Relaxed structures from a DFT study of GeH4 adsorbed on amorphous HfO2 with 6.7 OH per nm²

They can include metastable forms and reference structures, such as a clean host or a free molecule. Learned potentials proposed many of the starting structures, and made any amorphous part.

A slab (GeH18Hf28O63), relaxed in r2SCAN+rVV10 with the first 49 atoms held:
110
Lattice="11.0452 0 0 -0.3012 10.8186 0 0 0 30" pbc="T T F"
H 3.936 6.808 5
O 4.146 7.473 5.655
H 0.503 1.544 6.021
H 2.618 3.776 6.006
O 1.034 0.885 6.479
O 1.971 3.436 6.627
H 6.892 8.544 6.691
O 1.544 9.102 6.869
O 9.528 8.735 7.066
Hf 3.057 7.979 7.209
H 4.377 10.627 7.22
O 2.018 6.307 7.3
O 4.565 9.685 7.311
O 6.901 8.257 7.61
Hf -0.088 9.996 7.559
O 10.165 4.413 7.75
Hf 2.333 1.742 7.914
O 4.261 1.958 7.916
Hf 1.026 4.792 7.981
H 6.879 6.044 7.958
O 9.872 0.572 8.287
O 6.962 5.309 8.578
O 7.571 2.533 8.751
Hf 8.725 8.243 8.782
O 1.72 0.124 8.932
Hf 5.617 9.168 9.042
O 1.548 3.061 9.13
Hf 8.717 4.309 9.109
O 3.958 7.954 9.117
Hf 5.618 2.347 9.356
O 9.403 6.454 9.389
O 10.53 9.066 9.431
O 5.564 0.263 9.567
Hf 8.797 1.012 9.78
O 7.66 9.826 9.836
O 0.983 5.385 9.872
O 5.046 4.194 9.951
O 6.887 7.56 9.973
O 9.74 2.813 10.215
Hf 6.206 5.764 10.69
O 1.466 8.172 10.661
Hf 0.733 10.249 10.7
Hf -0.152 6.857 10.828
Hf 0.517 3.438 10.92
O 7.726 4.499 10.956
O 4.279 2.079 11.061
O 6.846 1.814 11.203
Hf 3.387 7.977 11.179
O 5.192 9.052 11.168
O 9.956 0.164 11.261
O 0.98 1.476 11.338
O 4.174 6.113 11.329
O 2.796 10.175 11.546
Hf 5.157 0.3 11.635
O 10.296 5.039 11.593
Hf 7.381 8.7 11.749
Hf 4.027 4.005 11.767
O 9.404 8.09 11.791
O 2.091 3.872 12.159
O 6.731 6.886 12.468
O 6.689 10.461 12.502
Hf 7.48 3.123 12.609
O 5.774 4.24 12.61
O 0.448 9.901 12.727
O 0.39 6.871 12.917
Hf 10.786 1.061 12.987
O -0.07 3.155 13.218
O 3.02 8.11 13.241
O 8.858 1.725 13.264
O 4.419 0.159 13.525
Hf 10.226 5.15 13.577
O 8.282 4.694 13.799
Hf 10.155 8.589 13.751
O 7.941 8.759 13.84
Hf 2.244 10.081 13.756
H 5.804 4.852 13.93
O 3.209 5.2 14.011
O 1.566 1.225 14.071
O 6.564 1.868 14.109
Hf 7.915 0.131 14.161
Hf 1.863 3.322 14.157
O 3.901 2.857 14.3
Hf 7.417 6.69 14.375
Hf 1.933 6.799 14.372
O 9.632 10.513 14.388
O 9.457 6.832 14.621
O 0.754 5.052 14.809
O 5.888 5.292 14.85
O 0.993 8.615 14.859
Hf 4.924 1.314 15.087
O 3.104 10.669 15.705
O 6.196 10.653 15.681
Hf 4.185 4.663 15.799
O 6.621 7.642 15.948
H 6.099 9.717 15.946
H 10.162 3.25 15.978
O 2.341 3.59 16.244
O 2.96 6.448 16.169
H 8.615 1.346 16.342
H 2.499 10.72 16.45
H 6.037 7.135 16.532
O 5.02 2.784 16.621
H 7.784 3.674 16.625
H 1.669 4.173 16.617
Ge 8.981 2.756 16.797
H 3.166 6.912 16.985
H 5.332 2.785 17.526
O 4.915 5.514 17.489
H 5.676 5.185 17.971
H 9.385 2.662 18.263

A slab (GeH18Hf28O63), relaxed in r2SCAN+rVV10 with the first 49 atoms held:
110
Lattice="11.0452 0 0 -0.3012 10.8186 0 0 0 30" pbc="T T F"
H 3.936 6.808 5
O 4.146 7.473 5.655
H 0.503 1.544 6.021
H 2.618 3.776 6.006
O 1.034 0.885 6.479
O 1.971 3.436 6.627
H 6.892 8.544 6.691
O 1.544 9.102 6.869
O 9.528 8.735 7.066
Hf 3.057 7.979 7.209
H 4.377 10.627 7.22
O 2.018 6.307 7.3
O 4.565 9.685 7.311
O 6.901 8.257 7.61
Hf -0.088 9.996 7.559
O 10.165 4.413 7.75
Hf 2.333 1.742 7.914
O 4.261 1.958 7.916
Hf 1.026 4.792 7.981
H 6.879 6.044 7.958
O 9.872 0.572 8.287
O 6.962 5.309 8.578
O 7.571 2.533 8.751
Hf 8.725 8.243 8.782
O 1.72 0.124 8.932
Hf 5.617 9.168 9.042
O 1.548 3.061 9.13
Hf 8.717 4.309 9.109
O 3.958 7.954 9.117
Hf 5.618 2.347 9.356
O 9.403 6.454 9.389
O 10.53 9.066 9.431
O 5.564 0.263 9.567
Hf 8.797 1.012 9.78
O 7.66 9.826 9.836
O 0.983 5.385 9.872
O 5.046 4.194 9.951
O 6.887 7.56 9.973
O 9.74 2.813 10.215
Hf 6.206 5.764 10.69
O 1.466 8.172 10.661
Hf 0.733 10.249 10.7
Hf -0.152 6.857 10.828
Hf 0.517 3.438 10.92
O 7.726 4.499 10.956
O 4.279 2.079 11.061
O 6.846 1.814 11.203
Hf 3.387 7.977 11.179
O 5.192 9.052 11.168
O 9.951 0.165 11.265
O 0.977 1.475 11.336
O 4.173 6.112 11.328
O 2.795 10.174 11.547
Hf 5.158 0.301 11.636
O 10.297 5.038 11.593
Hf 7.382 8.701 11.747
Hf 4.025 4.005 11.765
O 9.404 8.089 11.791
O 2.09 3.867 12.162
O 6.729 6.888 12.467
O 6.691 10.462 12.499
Hf 7.478 3.123 12.611
O 5.771 4.238 12.611
O 0.448 9.9 12.726
O 0.39 6.868 12.918
Hf 10.787 1.061 12.988
O -0.071 3.155 13.22
O 3.018 8.107 13.241
O 8.861 1.729 13.276
O 4.421 0.157 13.526
Hf 10.224 5.151 13.578
O 8.277 4.704 13.785
Hf 10.156 8.589 13.751
O 7.94 8.76 13.838
Hf 2.245 10.081 13.756
H 5.802 4.857 13.928
O 3.203 5.196 14.014
O 1.574 1.222 14.062
O 6.559 1.862 14.1
Hf 7.914 0.13 14.16
Hf 1.861 3.324 14.163
O 3.9 2.856 14.31
Hf 7.415 6.694 14.373
Hf 1.931 6.798 14.374
O 9.632 10.511 14.388
O 9.456 6.833 14.622
O 0.747 5.047 14.819
O 5.886 5.299 14.847
O 0.992 8.615 14.859
Hf 4.925 1.314 15.089
O 3.106 10.669 15.706
O 6.201 10.653 15.683
Hf 4.19 4.664 15.8
O 6.619 7.648 15.946
H 6.106 9.717 15.948
H 10.851 2.069 16.041
O 2.963 6.45 16.168
O 2.35 3.591 16.252
H 9.099 3.847 16.27
H 8.465 1.454 16.373
H 6.034 7.141 16.529
H 2.503 10.712 16.453
O 5.045 2.792 16.617
H 1.683 4.179 16.626
Ge 9.553 2.469 16.723
H 3.169 6.914 16.983
H 5.362 2.788 17.521
O 4.912 5.518 17.492
H 5.667 5.189 17.981
H 9.738 2.446 18.234

A slab (GeH18Hf28O63), relaxed in r2SCAN+rVV10 with the first 49 atoms held:
110
Lattice="11.0452 0 0 -0.3012 10.8186 0 0 0 30" pbc="T T F"
H 3.936 6.808 5
O 4.146 7.473 5.655
H 0.503 1.544 6.021
H 2.618 3.776 6.006
O 1.034 0.885 6.479
O 1.971 3.436 6.627
H 6.892 8.544 6.691
O 1.544 9.102 6.869
O 9.528 8.735 7.066
Hf 3.057 7.979 7.209
H 4.377 10.627 7.22
O 2.018 6.307 7.3
O 4.565 9.685 7.311
O 6.901 8.257 7.61
Hf -0.088 9.996 7.559
O 10.165 4.413 7.75
Hf 2.333 1.742 7.914
O 4.261 1.958 7.916
Hf 1.026 4.792 7.981
H 6.879 6.044 7.958
O 9.872 0.572 8.287
O 6.962 5.309 8.578
O 7.571 2.533 8.751
Hf 8.725 8.243 8.782
O 1.72 0.124 8.932
Hf 5.617 9.168 9.042
O 1.548 3.061 9.13
Hf 8.717 4.309 9.109
O 3.958 7.954 9.117
Hf 5.618 2.347 9.356
O 9.403 6.454 9.389
O 10.53 9.066 9.431
O 5.564 0.263 9.567
Hf 8.797 1.012 9.78
O 7.66 9.826 9.836
O 0.983 5.385 9.872
O 5.046 4.194 9.951
O 6.887 7.56 9.973
O 9.74 2.813 10.215
Hf 6.206 5.764 10.69
O 1.466 8.172 10.661
Hf 0.733 10.249 10.7
Hf -0.152 6.857 10.828
Hf 0.517 3.438 10.92
O 7.726 4.499 10.956
O 4.279 2.079 11.061
O 6.846 1.814 11.203
Hf 3.387 7.977 11.179
O 5.192 9.052 11.168
O 9.956 0.162 11.26
O 0.981 1.474 11.334
O 4.175 6.113 11.33
O 2.796 10.174 11.547
Hf 5.157 0.3 11.635
O 10.293 5.041 11.59
Hf 7.382 8.701 11.748
Hf 4.027 4.004 11.766
O 9.404 8.091 11.791
O 2.092 3.869 12.16
O 6.734 6.886 12.469
O 6.688 10.46 12.501
Hf 7.48 3.122 12.613
O 5.772 4.237 12.613
O 0.447 9.901 12.726
O 0.388 6.87 12.918
Hf 10.785 1.062 12.981
O -0.071 3.155 13.2
O 3.016 8.107 13.242
O 8.857 1.72 13.26
O 4.418 0.163 13.525
Hf 10.222 5.151 13.575
O 8.281 4.692 13.806
Hf 10.155 8.59 13.751
O 7.943 8.763 13.84
Hf 2.244 10.083 13.756
H 5.798 4.857 13.931
O 3.201 5.198 14.016
O 1.568 1.222 14.065
O 6.565 1.863 14.108
Hf 7.912 0.13 14.161
Hf 1.858 3.322 14.16
O 3.897 2.857 14.309
Hf 7.415 6.691 14.376
Hf 1.928 6.799 14.374
O 9.635 10.518 14.393
O 9.456 6.833 14.618
O 0.744 5.044 14.812
O 5.881 5.301 14.849
O 0.989 8.616 14.86
Hf 4.924 1.316 15.09
O 3.105 10.67 15.705
O 6.193 10.652 15.68
H 10.514 2.59 15.766
Hf 4.183 4.666 15.803
O 6.62 7.647 15.947
H 6.097 9.716 15.946
O 2.951 6.45 16.171
O 2.34 3.588 16.25
H 8.587 1.231 16.499
H 6.033 7.14 16.528
H 2.505 10.71 16.455
O 5.036 2.795 16.618
H 1.669 4.174 16.621
Ge 9.974 1.736 16.902
H 3.157 6.912 16.987
H 10.89 0.565 17.188
H 5.421 2.8 17.495
O 4.909 5.527 17.489
H 5.66 5.201 17.988
H 9.799 2.61 18.139

A slab (GeH18Hf28O63), relaxed in r2SCAN+rVV10 with the first 49 atoms held:
110
Lattice="11.0452 0 0 -0.3012 10.8186 0 0 0 30" pbc="T T F"
H 3.936 6.808 5
O 4.146 7.473 5.655
H 0.503 1.544 6.021
H 2.618 3.776 6.006
O 1.034 0.885 6.479
O 1.971 3.436 6.627
H 6.892 8.544 6.691
O 1.544 9.102 6.869
O 9.528 8.735 7.066
Hf 3.057 7.979 7.209
H 4.377 10.627 7.22
O 2.018 6.307 7.3
O 4.565 9.685 7.311
O 6.901 8.257 7.61
Hf -0.088 9.996 7.559
O 10.165 4.413 7.75
Hf 2.333 1.742 7.914
O 4.261 1.958 7.916
Hf 1.026 4.792 7.981
H 6.879 6.044 7.958
O 9.872 0.572 8.287
O 6.962 5.309 8.578
O 7.571 2.533 8.751
Hf 8.725 8.243 8.782
O 1.72 0.124 8.932
Hf 5.617 9.168 9.042
O 1.548 3.061 9.13
Hf 8.717 4.309 9.109
O 3.958 7.954 9.117
Hf 5.618 2.347 9.356
O 9.403 6.454 9.389
O 10.53 9.066 9.431
O 5.564 0.263 9.567
Hf 8.797 1.012 9.78
O 7.66 9.826 9.836
O 0.983 5.385 9.872
O 5.046 4.194 9.951
O 6.887 7.56 9.973
O 9.74 2.813 10.215
Hf 6.206 5.764 10.69
O 1.466 8.172 10.661
Hf 0.733 10.249 10.7
Hf -0.152 6.857 10.828
Hf 0.517 3.438 10.92
O 7.726 4.499 10.956
O 4.279 2.079 11.061
O 6.846 1.814 11.203
Hf 3.387 7.977 11.179
O 5.192 9.052 11.168
O 9.956 0.164 11.261
O 0.981 1.476 11.338
O 4.174 6.113 11.329
O 2.796 10.175 11.546
Hf 5.156 0.3 11.635
O 10.296 5.039 11.593
Hf 7.381 8.7 11.749
Hf 4.027 4.005 11.767
O 9.404 8.09 11.791
O 2.091 3.871 12.159
O 6.732 6.885 12.468
O 6.689 10.461 12.501
Hf 7.48 3.123 12.609
O 5.774 4.239 12.611
O 0.448 9.901 12.727
O 0.39 6.871 12.917
Hf 10.786 1.061 12.987
O -0.07 3.155 13.218
O 3.02 8.11 13.241
O 8.859 1.725 13.263
O 4.419 0.16 13.525
Hf 10.226 5.15 13.577
O 8.281 4.694 13.799
Hf 10.156 8.589 13.751
O 7.941 8.759 13.84
Hf 2.244 10.081 13.756
H 5.803 4.853 13.93
O 3.209 5.199 14.011
O 1.567 1.225 14.071
O 6.565 1.868 14.11
Hf 7.915 0.131 14.161
Hf 1.863 3.322 14.158
O 3.902 2.857 14.302
Hf 7.416 6.69 14.375
Hf 1.933 6.799 14.372
O 9.632 10.513 14.387
O 9.457 6.831 14.621
O 0.754 5.053 14.809
O 5.888 5.293 14.85
O 0.993 8.615 14.858
Hf 4.925 1.314 15.087
O 3.105 10.668 15.705
O 6.196 10.652 15.681
Hf 4.185 4.663 15.799
O 6.621 7.643 15.947
H 6.1 9.717 15.946
H 10.172 3.252 15.978
O 2.34 3.589 16.244
O 2.961 6.448 16.169
H 8.631 1.343 16.345
H 2.5 10.717 16.45
H 6.036 7.136 16.531
O 5.021 2.784 16.621
H 7.796 3.67 16.634
H 1.669 4.172 16.618
Ge 8.995 2.754 16.802
H 3.166 6.912 16.984
H 5.339 2.786 17.525
O 4.915 5.514 17.489
H 5.675 5.185 17.973
H 9.407 2.661 18.265
